Relaxed structures from a DFT study of an O vacancy near the interface of amorphous SiO2 on amorphous InGaZnO4

They can include metastable forms and reference structures, such as a clean host or a free molecule. Learned potentials proposed many of the starting structures, and made any amorphous part.

A periodic cell (Ga20In20O149Si35Zn20), relaxed in r2SCAN:
244
Lattice="11 0 0 0 11 0 0 0 26.3236" pbc="T T T"
O 4.814 10.265 0.041
Si 9.325 10.075 0.111
O 7.645 9.896 0.232
O 6.791 1.838 0.344
O 9.749 0.531 0.521
O 4.699 3.64 0.537
Zn 0.533 5.711 0.541
O 1.596 7.438 0.534
Zn 8.855 2.155 0.682
O 2.144 2.512 0.747
Ga 6.309 0.132 0.752
In 5.414 5.669 0.844
O 2.111 10.403 0.812
O 9.626 5.927 0.908
O 10.066 9.004 1.114
O 6.729 7.294 1.271
In 8.824 7.477 1.892
Ga 0.851 8.721 1.905
Zn 2.91 3.865 2.038
In 1.836 0.982 2.194
O 9.012 3.214 2.268
O 1.048 4.762 2.253
O 6.156 10.896 2.526
O 4.256 5.331 2.6
Ga 10.637 3.691 2.949
O 2.295 8.31 3.042
O 10.717 7.457 3.088
O 0.676 10.331 3.127
O 5.99 2.807 3.207
Zn 4.893 9.393 3.203
O 3.496 10.791 3.242
O 0.438 2.085 3.379
O 3.132 2.457 3.459
Zn 3.692 7.086 3.527
Zn 6.295 7.446 3.465
Zn 7.852 2.538 3.615
O 8.054 8.479 3.601
Ga 5.492 4.47 3.754
In 4.958 1.161 3.945
O 6.928 5.648 3.867
Zn 0.784 6.022 3.95
Zn 7.425 10.271 3.985
Ga 2.19 9.831 4.175
O 8.49 0.819 4.409
O 10.261 4.661 4.531
In 10.647 0.624 4.658
In 9.828 8.186 4.847
O 2.514 6.194 4.859
O 5.708 10.358 4.962
Ga 2.58 2.202 5.223
O 1.794 0.531 5.396
O 4.772 4.532 5.438
O 7.344 3.206 5.591
In 8.145 5.191 5.582
O 2.841 9.012 5.717
O 10.681 9.815 5.728
O 4.322 1.851 5.919
O 0.248 7.024 6.068
Zn 10.836 3.778 6.241
Ga 3.174 5.031 6.209
O 8.638 7.103 6.154
Zn 4.92 9.15 6.237
O 10.248 1.911 6.338
O 1.895 3.6 6.264
In 8.133 1.399 6.508
Ga 1.947 7.557 6.476
Ga 5.645 3.472 6.732
O 6.117 7.914 7.096
O 8.176 10.417 7.161
O 9.471 4.809 7.333
In 2.027 10.508 7.275
O 3.03 6.384 7.43
Ga 10.041 6.716 7.528
O 6.209 1.773 7.612
O 6.672 4.907 7.584
Zn 10.05 9.867 7.594
Ga 4.522 0.993 7.724
O 4.207 10.183 7.726
Ga 7.554 8.79 7.813
O 4.088 3.899 7.918
O 1.588 8.632 8.139
O 2.741 1.332 8.163
Zn 10.502 1.735 8.387
Ga 2.437 3.104 8.443
Zn 5.67 6.595 8.434
O 9.271 8.227 8.423
O 0.331 0.007 8.46
O 8.578 2.234 8.495
Ga 8.022 4.053 8.601
O 0.617 3.317 8.795
O 0.375 6.214 8.793
In 2.298 6.993 9.39
Ga 6.813 1.485 9.463
O 4.333 7.661 9.544
O 6.878 9.225 9.527
O 5.029 0.78 9.728
Ga 10.788 4.733 9.666
In 4.799 9.637 9.806
O 6.657 3.333 9.9
Zn 4.853 4.104 9.866
O 8.955 4.926 9.957
Zn 0.935 9.665 9.979
O 3.144 3.06 10.252
O 6.281 6.136 10.415
O 3.487 5.565 10.572
In 8.414 9.603 10.847
O 2.85 10.152 10.754
O 7.707 0.728 10.878
O 10.339 10.366 10.855
In 3.141 1.158 10.987
O 1.396 8.033 11.085
Ga 7.931 5.887 11.217
O 0.544 5.018 11.334
Ga 4.761 6.756 11.319
O 9.793 2.564 11.415
Zn 2.362 4.289 11.526
O 8.973 7.339 11.649
Ga 10.583 0.933 11.819
In 7.765 2.716 11.811
O 1.279 1.642 11.97
O 4.778 8.536 12.038
O 5.724 2.538 12.332
In 0.151 6.941 12.352
Zn 10.6 3.87 12.624
O 7.599 4.694 12.582
In 2.702 8.97 12.723
O 7.577 9.496 12.769
O 3.615 1.142 13.06
O 4.567 5.755 13.071
O 9.936 0.096 13.4
O 2.19 6.9 13.391
Si 5.125 1.567 13.524
O 2.453 4.197 13.457
Zn 8.518 7.943 13.541
Ga 5.769 9.233 13.52
O 5.943 0.161 13.647
Zn 7.921 0.243 13.599
O 10.232 5.534 13.645
O 10.41 8.43 13.685
O 1.376 10.202 13.755
In 5.959 4.256 13.891
Si 3.114 5.652 13.892
In 1.904 2.054 13.993
O 8.219 2.129 13.977
Si 10.84 9.926 14.137
O 10.859 2.715 14.155
O 6.667 7.801 14.393
O 4.083 9.24 14.498
O 5.119 2.563 14.77
Si 9.453 2.569 14.965
Si 9.751 5.474 15.189
O 8.659 6.678 15.42
O 9.064 4.05 15.517
O 6.351 5.343 15.525
O 3.419 5.66 15.48
Si 7.006 6.769 15.618
O 10.376 10.062 15.699
O 2.119 2.047 15.969
O 0.03 5.678 16.139
Si 4.048 9.702 16.072
O 9.688 1.57 16.209
O 5.385 10.584 16.281
O 2.742 10.54 16.495
O 7.901 10.745 16.5
Si 9.498 0.025 16.653
O 4.412 3.744 17.038
Si 3.594 5.113 17
O 6.637 7.441 17.035
Si 2.476 1.026 17.134
O 4.188 8.456 17.08
Si 6.514 0.175 17.252
O 6.325 1.778 17.379
O 2.096 4.925 17.616
Si 0.585 5.498 17.633
Si 4.98 2.532 17.915
Si 5.238 7.507 17.859
O 3.799 1.428 17.999
O 4.449 6.109 17.957
O 1.273 0.972 18.214
O 9.943 10.78 18.178
O 0.593 6.987 18.279
O 10.599 4.545 18.504
O 6.449 10.539 18.744
Si 10.933 0.724 19.051
O 10.073 2.073 19.316
O 5.708 8.07 19.311
O 5.381 3.108 19.383
O 2.627 8.081 19.62
Si 1.172 7.371 19.723
Si 10.352 3.584 19.782
Si 5.862 9.585 19.902
O 3.138 4.013 20.4
O 4.345 9.955 20.356
O 0.31 0.032 20.454
O 0.179 8.398 20.479
Si 4.719 3.845 20.639
O 1.344 6.023 20.587
O 0.674 3.508 20.698
O 9.139 4.141 20.731
O 5.281 5.352 20.864
Si 3.348 8.804 20.886
Si 1.8 4.567 21.09
Si 0.625 9.718 21.322
O 6.732 9.686 21.251
O 2.189 9.555 21.724
O 4.077 7.643 21.774
O 4.97 2.974 21.977
Si 5.041 6.381 22.086
Si 8.836 3.938 22.308
O 6.513 6.917 22.439
O 7.544 3.005 22.521
O 1.971 4.688 22.685
O 10.839 9.802 22.707
O 6.073 0.773 22.791
Si 6.765 10.308 22.767
Si 6.109 2.369 22.942
O 8.927 8.006 22.887
O 10.163 3.359 23.021
O 8.348 10.589 23.044
O 8.553 5.369 23.115
O 4.415 5.525 23.343
Si 7.863 6.869 23.277
Si 9.445 9.471 23.4
Si 2.957 5.029 23.902
O 6.16 9.323 23.874
O 5.76 2.784 24.467
Si 10.627 3.357 24.582
O 2.411 6.322 24.729
O 0.799 2.267 24.799
O 2.993 3.676 24.805
O 7.583 6.919 24.884
O 9.704 9.476 24.983
O 10.997 4.85 25.135
O 2.89 9.053 25.102
O 3.06 0.905 25.183
O 9.214 3.096 25.37
Si 2.29 2.34 25.452
In 8.749 5.196 25.567
Si 2.793 7.544 25.728
In 6.199 8.426 25.716
Si 3.202 10.441 25.935
Si 5.986 3.124 26.026
O 6.904 4.481 26.195
O 4.361 7.235 26.201

A periodic cell (Ga20In20O149Si35Zn20, charge +2), relaxed in HSE06:
244
Lattice="11 0 0 0 11 0 0 0 26.3236" pbc="T T T"
O 7.54 9.926 0.035
Si 9.217 10.04 0.052
O 4.641 10.322 0.124
O 6.716 1.914 0.324
O 9.643 0.489 0.466
O 4.634 3.728 0.499
Ga 6.299 0.188 0.598
Zn 8.831 2.157 0.593
Zn 0.391 5.712 0.634
O 1.519 7.492 0.596
O 2.171 2.458 0.693
O 1.993 10.419 0.737
In 5.354 5.759 0.83
O 9.47 6.018 0.984
O 6.552 7.453 1.121
O 9.81 8.991 1.193
Ga 0.612 8.688 1.794
In 8.473 7.468 1.935
Zn 3.036 3.755 1.954
In 1.849 0.958 2.145
Zn 4.563 9.598 2.086
O 9.016 3.167 2.232
O 1.03 4.649 2.213
O 6.137 10.798 2.367
O 4.408 5.259 2.638
Ga 10.686 3.501 2.875
O 3.341 8.4 2.878
O 10.961 7.38 3.06
O 0.87 9.984 3.129
O 3.478 10.969 3.106
O 0.324 1.814 3.218
O 6.027 2.743 3.231
Zn 7.883 2.326 3.509
O 3.075 2.512 3.479
Zn 3.48 6.691 3.477
Ga 5.625 4.423 3.827
O 8.103 8.423 3.752
Zn 7.364 10.213 3.863
In 5.002 1.093 3.967
Zn 0.739 5.796 3.996
Ga 2.479 9.702 4.023
O 7.002 5.644 4.051
O 8.523 0.708 4.39
O 10.397 4.378 4.535
In 10.695 0.54 4.721
In 10.035 8.147 4.752
O 2.462 6.029 4.89
O 5.804 10.413 4.984
Zn 7.034 7.309 5.141
Ga 2.627 2.144 5.232
O 1.823 0.473 5.354
In 8.488 4.835 5.401
O 4.806 4.49 5.465
O 7.35 3.103 5.612
O 2.901 8.912 5.617
O 10.672 9.764 5.755
O 4.337 1.778 5.901
O 8.788 6.846 5.855
O 0.304 6.95 6.021
Zn 4.894 9.261 6.178
O 1.934 3.518 6.296
Ga 3.214 4.926 6.293
O 10.241 1.79 6.374
In 8.123 1.326 6.509
Zn 10.954 3.602 6.465
Ga 1.993 7.503 6.47
Ga 5.693 3.467 6.776
O 6.245 7.916 6.862
In 2 10.472 7.243
O 9.51 4.731 7.305
O 8.205 10.426 7.289
O 3.111 6.363 7.407
Ga 10.082 6.597 7.448
O 6.183 1.755 7.623
O 6.645 4.9 7.65
Zn 10.074 9.763 7.623
Ga 4.501 0.965 7.73
O 4.196 10.148 7.719
O 4.063 3.844 7.919
Ga 7.54 8.836 7.898
O 1.618 8.579 8.032
O 2.715 1.281 8.118
O 9.223 8.073 8.218
Zn 5.663 6.552 8.419
Zn 10.434 1.624 8.501
O 8.551 2.225 8.484
Ga 2.422 3.029 8.479
O 0.336 10.917 8.499
Ga 7.992 4.031 8.642
O 0.429 6.142 8.719
O 0.579 3.266 8.752
In 2.31 7.007 9.368
Ga 6.765 1.49 9.463
O 4.37 7.661 9.473
O 6.862 9.164 9.574
O 4.986 0.75 9.721
Ga 10.796 4.714 9.655
O 6.639 3.316 9.919
Zn 4.833 4.076 9.892
O 8.965 4.944 9.922
In 4.757 9.63 9.851
Zn 0.909 9.719 10.101
O 3.111 3.032 10.267
O 6.285 6.132 10.421
O 3.493 5.579 10.547
O 2.839 10.155 10.806
O 7.643 0.719 10.851
O 10.272 10.416 10.887
O 1.369 8.017 11.041
In 8.338 9.688 10.97
In 3.133 1.157 11.081
Ga 7.933 5.865 11.221
O 0.525 5.012 11.319
Ga 4.777 6.74 11.328
O 9.753 2.533 11.439
Zn 2.355 4.325 11.526
O 8.946 7.331 11.663
Ga 10.565 0.939 11.928
In 7.735 2.641 11.871
O 1.268 1.629 12.021
O 4.767 8.528 12.027
O 5.696 2.513 12.325
In 0.129 6.948 12.346
Zn 10.541 3.884 12.616
O 7.593 4.648 12.561
In 2.7 8.946 12.774
O 7.573 9.511 12.873
O 3.596 1.175 13.123
O 4.57 5.746 13.06
O 2.199 6.897 13.355
O 9.909 0.067 13.466
O 2.458 4.214 13.453
Ga 5.755 9.222 13.547
Si 5.122 1.576 13.55
O 10.221 5.543 13.64
Zn 8.503 7.906 13.569
O 5.922 0.164 13.667
O 10.397 8.409 13.693
O 1.351 10.153 13.756
Zn 7.894 0.204 13.901
In 5.976 4.272 13.907
Si 3.122 5.662 13.892
In 1.9 2.126 14.035
O 8.222 2.123 14.022
O 10.845 2.721 14.134
Si 10.827 9.892 14.175
O 6.627 7.771 14.403
O 4.079 9.241 14.509
O 5.16 2.588 14.774
Si 9.467 2.581 14.986
Si 9.754 5.492 15.191
O 8.643 6.681 15.404
O 9.092 4.061 15.533
O 6.358 5.333 15.544
O 3.422 5.687 15.473
Si 6.995 6.764 15.636
O 10.355 10.027 15.733
O 2.082 2.047 15.997
O 0.031 5.737 16.124
Si 4.05 9.715 16.084
O 9.732 1.566 16.207
O 5.383 10.603 16.281
O 7.886 10.819 16.441
O 2.744 10.552 16.49
Si 9.498 0.034 16.663
O 4.364 3.76 17.037
Si 3.583 5.15 17.003
O 6.646 7.444 17.05
O 4.205 8.474 17.086
Si 2.457 1.022 17.151
Si 6.5 0.212 17.252
O 6.29 1.806 17.401
O 2.083 5.003 17.61
Si 0.571 5.566 17.625
Si 4.939 2.56 17.924
Si 5.248 7.525 17.871
O 3.773 1.444 18.011
O 4.455 6.131 17.954
O 1.256 0.918 18.223
O 9.891 10.799 18.196
O 0.555 7.049 18.274
O 10.582 4.6 18.475
O 6.469 10.551 18.729
Si 10.902 0.743 19.05
O 10.077 2.117 19.256
O 5.71 8.103 19.319
O 5.326 3.156 19.386
O 2.58 8.157 19.607
Si 10.33 3.624 19.733
Si 1.135 7.434 19.715
Si 5.855 9.622 19.895
O 4.338 9.997 20.34
O 3.091 4.055 20.441
O 0.238 0.087 20.477
O 0.145 8.45 20.488
Si 4.672 3.89 20.643
O 1.321 6.083 20.57
O 0.626 3.569 20.682
O 9.096 4.145 20.674
O 5.228 5.396 20.883
Si 3.308 8.875 20.867
Si 1.744 4.627 21.085
Si 0.584 9.772 21.323
O 6.715 9.759 21.253
O 2.155 9.635 21.709
O 4.019 7.704 21.756
O 4.945 3.02 21.977
Si 4.965 6.441 22.078
Si 8.805 3.958 22.245
O 7.532 3.014 22.489
O 6.435 6.976 22.458
O 1.872 4.766 22.688
O 10.788 9.843 22.711
O 6.052 0.83 22.829
O 8.894 8.014 22.833
Si 6.698 10.352 22.771
Si 6.091 2.425 22.925
O 10.13 3.423 23
O 8.501 5.387 23.023
Si 7.837 6.866 23.193
O 8.266 10.548 23.17
O 4.312 5.615 23.35
Si 9.415 9.451 23.403
O 5.953 9.409 23.84
Si 2.872 5.07 23.892
O 5.75 2.889 24.447
Si 10.539 3.427 24.564
O 0.698 2.34 24.829
O 2.929 3.685 24.755
O 2.298 6.304 24.803
O 7.576 6.923 24.812
O 9.715 9.376 24.994
O 2.941 0.902 25.059
O 2.774 9.054 25.061
O 10.863 4.913 25.186
O 9.114 3.159 25.327
Si 2.22 2.356 25.389
In 6.165 8.382 25.544
In 8.693 5.26 25.582
Si 2.693 7.565 25.731
Si 3.05 10.47 25.838
Si 5.936 3.215 26.003
O 6.849 4.561 26.243
O 4.254 7.285 26.195

A periodic cell (Ga20In20O149Si35Zn20, charge +1, net moment 1 μB), relaxed in HSE06:
244
Lattice="11 0 0 0 11 0 0 0 26.3236" pbc="T T T"
Si 9.364 10.066 0.061
O 7.673 9.873 0.203
O 4.714 10.248 0.2
O 6.786 1.822 0.332
O 9.753 0.535 0.422
O 4.729 3.661 0.496
Zn 0.558 5.693 0.523
O 1.665 7.43 0.563
Ga 6.363 0.116 0.73
Zn 8.874 2.155 0.654
O 2.202 2.464 0.708
In 5.453 5.649 0.838
O 2.08 10.385 0.796
O 9.651 5.95 0.882
O 10.139 9.05 1.093
O 6.763 7.287 1.272
In 8.945 7.526 1.841
Ga 0.985 8.757 1.87
Zn 2.885 3.846 2.035
In 1.825 1.014 2.188
O 8.992 3.2 2.246
O 1.032 4.698 2.197
Zn 4.39 9.58 2.201
O 6.069 10.706 2.462
O 4.293 5.296 2.579
O 2.826 8.494 2.8
Ga 10.634 3.625 2.914
O 10.935 7.498 3.057
O 5.968 2.712 3.213
O 0.802 10.21 3.152
O 3.457 10.998 3.207
O 0.334 1.955 3.276
Zn 6.46 7.385 3.399
O 3.056 2.555 3.507
Zn 3.563 6.888 3.497
O 8.146 8.46 3.532
Zn 7.862 2.52 3.626
Ga 5.458 4.37 3.767
O 6.88 5.561 3.894
Zn 7.364 10.213 3.943
In 5.022 1.079 4.036
Zn 0.721 5.909 4.014
Ga 2.32 9.903 4.197
O 8.48 0.767 4.381
O 10.329 4.568 4.496
In 10.631 0.586 4.674
In 9.901 8.156 4.8
O 2.473 6.13 4.857
O 5.855 10.484 5.119
Ga 2.591 2.205 5.253
O 1.808 0.509 5.402
O 4.74 4.499 5.443
O 7.312 3.158 5.581
O 2.896 8.956 5.643
In 7.984 5.182 5.687
O 10.64 9.8 5.716
O 4.311 1.839 5.934
O 0.274 7.007 6.029
O 8.683 7.05 6.027
Zn 10.785 3.731 6.246
Zn 4.98 9.195 6.23
O 10.216 1.859 6.335
O 1.871 3.579 6.301
Ga 3.157 4.996 6.256
In 8.092 1.354 6.494
Ga 1.96 7.56 6.476
Ga 5.599 3.432 6.746
O 6.159 7.941 7.125
O 9.437 4.798 7.309
In 2.015 10.504 7.301
O 8.198 10.457 7.299
O 3.048 6.394 7.418
Ga 10.036 6.679 7.465
O 6.172 1.767 7.624
O 6.658 4.88 7.552
Zn 10.065 9.82 7.602
O 4.176 10.169 7.728
Ga 4.498 0.975 7.756
O 4.044 3.887 7.919
Ga 7.555 8.833 7.898
O 2.716 1.327 8.14
O 1.584 8.617 8.069
O 9.26 8.165 8.349
Zn 10.456 1.7 8.407
O 8.54 2.236 8.477
Ga 2.389 3.082 8.456
Zn 5.645 6.662 8.47
O 0.325 10.974 8.489
Ga 7.993 4.04 8.615
O 0.383 6.183 8.736
O 0.571 3.294 8.813
In 2.264 7.014 9.38
Ga 6.779 1.514 9.459
O 4.285 7.698 9.569
O 6.863 9.227 9.602
O 4.995 0.779 9.732
Ga 10.768 4.743 9.657
In 4.768 9.656 9.84
O 6.622 3.351 9.896
Zn 4.806 4.098 9.872
O 8.934 4.942 9.936
Zn 0.896 9.723 10.071
O 3.099 3.051 10.259
O 6.256 6.166 10.405
O 3.468 5.58 10.556
O 2.83 10.18 10.796
O 7.655 0.771 10.87
In 8.349 9.722 10.936
O 10.284 10.432 10.899
In 3.121 1.177 11.057
O 1.357 8.043 11.068
Ga 7.909 5.895 11.205
O 0.506 5.042 11.328
Ga 4.736 6.769 11.325
O 9.757 2.568 11.468
Zn 2.328 4.323 11.517
O 8.943 7.334 11.674
Ga 10.566 0.965 11.912
In 7.737 2.702 11.85
O 1.266 1.656 12.029
O 4.759 8.548 12.062
O 5.707 2.539 12.336
In 0.112 6.962 12.352
Zn 10.561 3.9 12.64
O 7.564 4.692 12.558
In 2.695 8.964 12.756
O 7.568 9.54 12.846
O 3.602 1.19 13.104
O 4.553 5.766 13.062
O 2.186 6.914 13.377
O 9.923 0.096 13.467
Si 5.121 1.595 13.548
O 2.441 4.226 13.451
Zn 8.498 7.941 13.553
Ga 5.756 9.245 13.55
O 5.921 0.185 13.691
O 10.22 5.555 13.663
O 10.389 8.433 13.699
Zn 7.902 0.245 13.802
O 1.361 10.168 13.764
In 5.954 4.292 13.896
Si 3.107 5.672 13.891
In 1.906 2.131 14.03
O 8.224 2.148 14.022
O 10.854 2.739 14.17
Si 10.833 9.914 14.172
O 6.656 7.803 14.41
O 4.085 9.253 14.526
O 5.138 2.609 14.774
Si 9.464 2.589 14.998
Si 9.753 5.496 15.21
O 8.655 6.69 15.439
O 6.357 5.357 15.53
O 3.424 5.671 15.474
O 9.086 4.068 15.554
Si 7.008 6.78 15.635
O 10.379 10.048 15.736
O 2.121 2.053 15.992
O 0.038 5.72 16.143
Si 4.057 9.71 16.098
O 9.713 1.572 16.224
O 5.402 10.574 16.323
O 2.758 10.555 16.512
O 7.91 10.779 16.503
Si 9.514 0.033 16.677
O 4.406 3.755 17.044
Si 3.601 5.13 16.997
O 6.641 7.452 17.05
O 4.188 8.46 17.098
Si 2.484 1.034 17.151
Si 6.525 0.185 17.283
O 6.321 1.784 17.402
O 2.104 4.959 17.61
Si 0.596 5.529 17.632
Si 4.977 2.549 17.922
Si 5.244 7.516 17.868
O 3.801 1.446 18.017
O 4.46 6.118 17.955
O 1.284 0.96 18.227
O 9.943 10.791 18.203
O 0.598 7.009 18.292
O 10.616 4.565 18.493
O 6.485 10.548 18.775
Si 10.945 0.733 19.062
O 10.099 2.089 19.31
O 5.715 8.082 19.319
O 5.38 3.134 19.383
O 2.631 8.098 19.633
Si 1.176 7.393 19.731
Si 10.375 3.6 19.762
Si 5.873 9.591 19.915
O 3.156 4.057 20.437
O 4.357 9.966 20.362
O 0.321 0.056 20.472
O 0.188 8.424 20.485
Si 4.735 3.868 20.643
O 1.345 6.051 20.603
O 0.69 3.535 20.686
O 9.154 4.144 20.706
O 5.316 5.366 20.874
Si 3.357 8.819 20.89
Si 1.802 4.597 21.096
Si 0.641 9.738 21.323
O 6.718 9.668 21.284
O 2.201 9.571 21.734
O 4.088 7.657 21.777
O 4.996 2.986 21.972
Si 5.046 6.394 22.084
Si 8.857 3.919 22.273
O 7.574 2.981 22.49
O 6.507 6.932 22.485
O 1.953 4.716 22.697
O 10.845 9.813 22.706
O 6.084 0.776 22.79
O 8.944 7.986 22.843
Si 6.757 10.308 22.785
Si 6.137 2.37 22.919
O 10.178 3.345 22.995
O 8.565 5.346 23.078
O 8.34 10.555 23.07
Si 7.899 6.839 23.237
O 4.409 5.532 23.331
Si 9.455 9.444 23.375
Si 2.971 5.005 23.891
O 6.119 9.384 23.936
O 5.81 2.791 24.448
Si 10.636 3.35 24.551
O 0.803 2.262 24.789
O 3.02 3.628 24.758
O 2.453 6.262 24.795
O 7.654 6.894 24.857
O 9.711 9.402 24.96
O 3.04 0.86 25.127
O 10.996 4.841 25.116
O 2.895 9.02 25.09
O 9.227 3.097 25.343
Si 2.3 2.315 25.412
In 8.786 5.179 25.555
Si 2.843 7.516 25.734
In 6.307 8.354 25.67
Si 3.147 10.424 25.893
Si 6.014 3.127 26.003
O 6.946 4.472 26.198
O 4.419 7.252 26.209

A periodic cell (Ga20In20O149Si35Zn20, charge +1, net moment 1 μB), relaxed in HSE06:
244
Lattice="11 0 0 0 11 0 0 0 26.3236" pbc="T T T"
O 4.793 10.236 0.045
Si 9.367 10.091 0.084
O 7.68 9.898 0.239
O 6.79 1.84 0.305
O 9.782 0.543 0.505
O 4.728 3.673 0.501
Zn 0.581 5.677 0.506
O 1.72 7.396 0.591
Ga 6.313 0.134 0.684
Zn 8.853 2.155 0.66
O 2.208 2.418 0.692
O 2.079 10.311 0.749
In 5.486 5.661 0.828
O 9.672 5.94 0.877
O 10.172 9.035 1.054
O 6.8 7.286 1.282
In 8.975 7.534 1.822
Ga 1.03 8.761 1.841
Zn 2.926 3.801 1.988
In 1.751 0.926 2.088
O 1.08 4.686 2.171
O 9.031 3.187 2.263
O 6.094 10.909 2.451
O 4.298 5.332 2.562
Ga 10.682 3.625 2.897
O 2.796 8.518 2.893
Zn 4.676 9.477 2.915
O 10.938 7.501 3.054
O 0.752 10.218 3.126
O 3.393 0.021 3.167
O 6.007 2.815 3.207
O 0.407 1.966 3.282
Zn 6.484 7.447 3.348
Zn 3.434 6.839 3.413
O 3.17 2.628 3.548
O 8.174 8.523 3.503
Zn 7.873 2.579 3.646
Ga 5.437 4.438 3.784
In 4.939 1.197 3.895
Zn 7.352 10.271 3.913
O 6.836 5.651 3.95
Zn 0.709 5.92 4
Ga 2.258 9.939 4.206
O 8.432 0.801 4.42
O 10.377 4.563 4.478
In 10.617 0.622 4.661
O 5.542 10.123 4.741
In 9.895 8.182 4.784
O 2.446 6.132 4.871
Ga 2.602 2.21 5.248
O 1.786 0.537 5.397
O 4.736 4.522 5.469
O 7.303 3.209 5.613
O 2.795 8.999 5.692
O 10.631 9.833 5.698
In 7.891 5.266 5.757
O 4.351 1.793 5.901
O 0.239 7.035 6.049
O 8.661 7.114 6.044
Zn 10.767 3.772 6.24
Zn 4.913 9.12 6.246
O 10.217 1.893 6.327
O 1.881 3.572 6.315
Ga 3.139 5.008 6.255
In 8.116 1.419 6.523
Ga 1.916 7.57 6.51
Ga 5.591 3.428 6.75
O 6.135 7.912 7.135
O 8.122 10.448 7.181
O 9.407 4.837 7.31
In 1.994 10.504 7.29
O 3.008 6.393 7.43
Ga 10.012 6.717 7.483
O 6.175 1.76 7.631
O 6.634 4.897 7.592
Zn 10.007 9.867 7.563
O 4.193 10.164 7.718
Ga 4.494 0.97 7.751
O 4.049 3.868 7.923
Ga 7.528 8.838 7.876
O 2.711 1.323 8.109
O 1.577 8.633 8.13
Zn 10.467 1.726 8.414
Ga 2.381 3.078 8.438
O 9.242 8.214 8.362
O 8.549 2.252 8.49
Zn 5.653 6.649 8.509
O 0.291 10.987 8.458
Ga 7.982 4.047 8.637
O 0.567 3.317 8.801
O 0.358 6.21 8.753
In 2.261 7.002 9.404
Ga 6.749 1.509 9.477
O 4.281 7.685 9.578
O 6.852 9.252 9.581
O 4.972 0.779 9.73
Ga 10.762 4.756 9.661
In 4.754 9.648 9.839
O 6.612 3.347 9.903
Zn 4.789 4.075 9.877
O 8.93 4.94 9.954
Zn 0.88 9.685 10.03
O 3.077 3.035 10.248
O 6.265 6.178 10.432
O 3.473 5.562 10.562
O 2.818 10.169 10.783
O 7.652 0.761 10.864
In 8.347 9.704 10.928
O 10.285 10.414 10.885
In 3.101 1.164 11.056
O 1.355 8.032 11.086
Ga 7.911 5.889 11.231
O 0.506 5.035 11.33
Ga 4.734 6.758 11.341
O 9.754 2.551 11.466
Zn 2.323 4.306 11.519
O 8.947 7.331 11.682
Ga 10.561 0.943 11.905
In 7.738 2.685 11.862
O 1.256 1.647 12.03
O 4.749 8.542 12.062
O 5.702 2.526 12.329
In 0.113 6.952 12.367
Zn 10.562 3.884 12.636
O 7.564 4.675 12.57
In 2.684 8.957 12.753
O 7.561 9.53 12.838
O 3.594 1.179 13.098
O 4.549 5.755 13.068
O 2.181 6.901 13.382
O 9.915 0.08 13.461
Si 5.113 1.582 13.54
O 2.437 4.212 13.451
Ga 5.746 9.237 13.549
Zn 8.498 7.943 13.56
O 5.915 0.174 13.682
O 10.218 5.54 13.664
O 10.39 8.423 13.714
Zn 7.896 0.227 13.816
O 1.357 10.167 13.764
In 5.948 4.278 13.9
Si 3.101 5.659 13.894
In 1.898 2.114 14.033
O 8.219 2.133 14.025
O 10.848 2.729 14.171
Si 10.831 9.909 14.177
O 6.648 7.796 14.406
O 4.072 9.242 14.522
O 5.13 2.594 14.767
Si 9.457 2.582 14.999
Si 9.747 5.487 15.21
O 8.649 6.682 15.43
O 6.35 5.348 15.529
O 3.415 5.66 15.475
O 9.075 4.061 15.551
Si 7.001 6.772 15.63
O 10.38 10.052 15.741
O 2.11 2.038 15.994
O 0.028 5.711 16.148
Si 4.048 9.7 16.094
O 9.709 1.573 16.229
O 5.392 10.571 16.302
O 2.749 10.542 16.517
O 7.903 10.78 16.476
Si 9.507 0.033 16.677
O 4.394 3.743 17.036
Si 3.592 5.119 16.998
O 6.638 7.443 17.044
O 4.189 8.453 17.094
Si 2.471 1.021 17.156
Si 6.516 0.18 17.262
O 6.309 1.777 17.39
O 2.096 4.948 17.61
Si 0.589 5.521 17.636
Si 4.966 2.538 17.918
Si 5.242 7.504 17.865
O 3.79 1.435 18.017
O 4.456 6.107 17.951
O 1.267 0.949 18.227
O 9.92 10.795 18.208
O 0.599 7.002 18.293
O 10.608 4.56 18.5
O 6.482 10.532 18.745
Si 10.929 0.731 19.07
O 10.087 2.09 19.32
O 5.719 8.069 19.312
O 5.373 3.129 19.374
O 2.64 8.078 19.632
Si 1.18 7.385 19.732
Si 10.367 3.6 19.773
Si 5.879 9.582 19.896
O 4.365 9.954 20.348
O 3.148 4.055 20.427
O 0.308 0.051 20.476
O 0.197 8.423 20.479
Si 4.728 3.863 20.635
O 1.336 6.044 20.608
O 0.685 3.527 20.692
O 9.153 4.16 20.718
O 5.311 5.359 20.869
Si 3.368 8.809 20.884
Si 1.799 4.59 21.098
O 6.74 9.679 21.249
Si 0.651 9.733 21.323
O 2.215 9.573 21.718
O 4.095 7.65 21.778
O 4.983 2.975 21.959
Si 5.049 6.384 22.085
Si 8.85 3.943 22.286
O 7.556 3.021 22.497
O 6.512 6.915 22.482
O 1.955 4.703 22.698
O 10.877 9.792 22.717
Si 6.799 10.324 22.747
O 6.104 0.784 22.777
Si 6.128 2.378 22.912
O 8.939 8.01 22.867
O 10.165 3.345 23.001
O 8.384 10.599 22.991
O 8.578 5.37 23.106
O 4.409 5.515 23.327
Si 7.891 6.866 23.263
Si 9.464 9.475 23.367
Si 2.978 4.973 23.893
O 6.212 9.368 23.89
O 5.782 2.797 24.438
Si 10.633 3.341 24.554
O 3.022 3.582 24.742
O 0.792 2.24 24.783
O 2.465 6.211 24.825
O 7.639 6.918 24.881
O 9.691 9.488 24.954
O 3.024 0.814 25.119
O 0.006 4.83 25.109
O 2.922 8.97 25.07
Si 2.297 2.268 25.389
O 9.229 3.097 25.356
In 8.792 5.19 25.545
Si 2.877 7.482 25.737
In 6.277 8.414 25.68
Si 3.197 10.371 25.88
Si 6.008 3.137 25.988
O 6.945 4.478 26.175
O 4.456 7.224 26.181
